Relaxed crystal structures

Zr3SnO8 (P-1), relaxed in r2SCAN:
{"group": "P-1", "cell": {"a": 5.158, "b": 5.419, "c": 10.263, "alpha": 89.56, "beta": 91.53, "gamma": 82.82}, "sites": [["Zr", "2i", 0.2285, 0.2116, 0.4845], ["Zr", "2i", 0.228, 0.2107, 0.9814], ["Zr", "2i", 0.2215, 0.713, 0.7658], ["Sn", "2i", 0.2448, 0.6943, 0.2627], ["O", "2i", 0.055, 0.9633, 0.1341], ["O", "2i", 0.0549, 0.4675, 0.1226], ["O", "2i", 0.0688, 0.9396, 0.6174], ["O", "2i", 0.0332, 0.4494, 0.626], ["O", "2i", 0.4314, 0.3671, 0.847], ["O", "2i", 0.4479, 0.3703, 0.3467], ["O", "2i", 0.4313, 0.8777, 0.3993], ["O", "2i", 0.4302, 0.8664, 0.9074]]}

Zr3GeO8 (P-43m), relaxed in r2SCAN:
{"group": "P-43m", "cell": {"a": 5.066}, "sites": [["Zr", "3c", 0, 0.5, 0.5], ["Ge", "1a", 0, 0, 0], ["O", "4e", 0.2031, 0.2031, 0.2031], ["O", "4e", 0.699, 0.699, 0.699]]}
